Relaxed structures: CaBi

Films of CaBi with (10-10) faces were cut to different thicknesses. Each has the bulk's composition, and bare surfaces. The in-plane lattice was held at the bulk's, and all atoms relaxed.

CaBi (P63/mmc), relaxed in r2SCAN:
{"group": "P6_3/mmc", "cell": {"a": 4.896, "c": 6.706}, "sites": [["Bi", "2a", 0, 0, 0], ["Ca", "2c", "1/3", "2/3", 0.25]]}

CaBi (P63/mmc), relaxed in PBEsol:
{"group": "P6_3/mmc", "cell": {"a": 4.846, "c": 6.633}, "sites": [["Bi", "2a", 0, 0, 0], ["Ca", "2c", "1/3", "2/3", 0.25]]}

The (10-10) surface of CaBi (P63/mmc), 4.2 Å film, relaxed in r2SCAN:
4
Lattice="4.8958 0 0 0 6.7065 0 0 0 15.7978" pbc="T T F"
Ca 0 1.677 6.833
Bi 2.448 0 7.899
Bi 2.448 3.353 7.899
Ca 0 5.03 8.965

The (10-10) surface of CaBi (P63/mmc), 4.2 Å film, relaxed in PBEsol:
4
Lattice="4.8459 0 0 0 6.6331 0 0 0 15.7978" pbc="T T F"
Ca 0 1.658 6.821
Bi 2.423 0 7.899
Bi 2.423 3.317 7.899
Ca 0 4.975 8.977

The (10-10) surface of CaBi (P63/mmc), 8.4 Å film, relaxed in r2SCAN:
8
Lattice="4.8958 0 0 0 6.7065 0 0 0 19.9945" pbc="T T F"
Ca 0 1.677 6.889
Bi 2.448 3.446 7.783
Bi 2.448 6.613 7.783
Ca 0 5.03 9.355
Ca 2.448 1.677 10.64
Bi 0 0.093 12.211
Bi 0 3.26 12.211
Ca 2.448 5.03 13.105

The (10-10) surface of CaBi (P63/mmc), 8.4 Å film, relaxed in PBEsol:
8
Lattice="4.8459 0 0 0 6.6331 0 0 0 19.9945" pbc="T T F"
Ca 0 1.658 6.903
Bi 2.423 3.393 7.815
Bi 2.423 6.556 7.815
Ca 0 4.975 9.35
Ca 2.423 1.658 10.645
Bi 0 0.077 12.18
Bi 0 3.24 12.18
Ca 2.423 4.975 13.092

The (10-10) surface of CaBi (P63/mmc), 12.6 Å film, relaxed in r2SCAN:
12
Lattice="4.8958 0 0 0 6.7065 0 0 0 24.1911" pbc="T T F"
Ca 0 1.677 6.831
Bi 2.448 3.434 7.741
Bi 2.448 6.625 7.741
Ca 0 5.03 9.271
Ca 2.448 1.677 10.637
Bi 0 0 12.096
Bi 0 3.353 12.096
Ca 2.448 5.03 13.554
Ca 0 1.677 14.92
Bi 2.448 0.081 16.45
Bi 2.448 3.272 16.45
Ca 0 5.03 17.361

The (10-10) surface of CaBi (P63/mmc), 12.6 Å film, relaxed in PBEsol:
12
Lattice="4.8459 0 0 0 6.6331 0 0 0 24.1911" pbc="T T F"
Ca 0 1.658 6.868
Bi 2.423 3.387 7.794
Bi 2.423 6.563 7.794
Ca 0 4.975 9.3
Ca 2.423 1.658 10.654
Bi 0 0 12.096
Bi 0 3.317 12.096
Ca 2.423 4.975 13.537
Ca 0 1.658 14.891
Bi 2.423 0.07 16.397
Bi 2.423 3.246 16.397
Ca 0 4.975 17.323

The (10-10) surface of CaBi (P63/mmc), 16.8 Å film, relaxed in r2SCAN:
16
Lattice="4.8958 0 0 0 6.7065 0 0 0 28.3878" pbc="T T F"
Ca 0 1.677 6.784
Bi 2.448 3.439 7.69
Bi 2.448 6.621 7.69
Ca 0 5.03 9.233
Ca 2.448 1.677 10.575
Bi 0 0.019 12.054
Bi 0 3.335 12.054
Ca 2.448 5.03 13.473
Ca 0 1.677 14.914
Bi 2.448 3.372 16.334
Bi 2.448 6.688 16.334
Ca 0 5.03 17.813
Ca 2.448 1.677 19.155
Bi 0 0.086 20.698
Bi 0 3.267 20.698
Ca 2.448 5.03 21.604

The (10-10) surface of CaBi (P63/mmc), 16.8 Å film, relaxed in PBEsol:
16
Lattice="4.8459 0 0 0 6.6331 0 0 0 28.3878" pbc="T T F"
Ca 0 1.658 6.844
Bi 2.423 3.389 7.766
Bi 2.423 6.561 7.766
Ca 0 4.975 9.282
Ca 2.423 1.658 10.62
Bi 0 0.009 12.077
Bi 0 3.307 12.077
Ca 2.423 4.975 13.488
Ca 0 1.658 14.9
Bi 2.423 3.326 16.311
Bi 2.423 6.624 16.311
Ca 0 4.975 17.768
Ca 2.423 1.658 19.106
Bi 0 0.072 20.622
Bi 0 3.244 20.622
Ca 2.423 4.975 21.544
